Relaxed surfaces of MnVW4Se12 (P1)

Miller indices refer to the conventional cell with roughly a = 5.8 Å, b = 5.8 Å, c = 12.8 Å, alpha = 90.0°, beta = 90.0°, gamma = 120.0°. A slab's termination, or an adsorbate's site, needn't be the most stable one. Unless it was free, the lattice is the bulk crystal's, which may come from another functional.

A (001) slab (1 Mn, 12 Se, 1 V and 4 W atoms, net moment 0.2 μB), relaxed in r2SCAN+rVV10 with the first 6 atoms held:
18
Lattice="5.7918 0 0 2.9046 5.0206 0 0 0 24.5262" pbc="T T F"
Se 0.956 1.639 10.486
Se 6.833 4.918 10.623
Se 3.773 3.309 10.697
Se 2.873 1.608 13.856
Se 5.775 3.282 13.854
Se 2.882 4.96 13.859
Se 1.876 0.026 7.367
Se 4.911 1.593 7.443
Se 1.922 3.303 7.585
V 3.048 1.538 9.034
W 5.545 3.446 9.037
Mn 2.942 4.952 9.033
W 0.944 1.61 15.507
W 3.843 3.282 15.504
W 6.742 4.956 15.506
Se 2.876 1.61 17.154
Se 5.773 3.284 17.154
Se 2.881 4.956 17.154

A (001) slab (1 Mn, 12 Se, 1 V and 4 W atoms, net moment 0.2 μB), relaxed in r2SCAN+rVV10 with the first 6 atoms held:
18
Lattice="5.7918 0 0 2.9046 5.0206 0 0 0 24.5291" pbc="T T F"
Se 2.891 1.654 10.67
Se 5.787 3.326 10.672
Se 2.893 4.996 10.668
Se 1.875 0.03 13.832
Se 4.911 1.595 13.906
Se 1.92 3.306 14.044
Se 2.888 1.652 7.373
Se 5.789 3.324 7.373
Se 2.895 5 7.372
W 0.958 1.65 9.024
W 3.858 3.325 9.02
W 6.755 4.998 9.021
V 3.05 1.54 15.495
W 5.544 3.445 15.491
Mn 2.942 4.952 15.497
Se 0.959 1.638 16.945
Se 6.835 4.919 17.086
Se 3.777 3.311 17.161
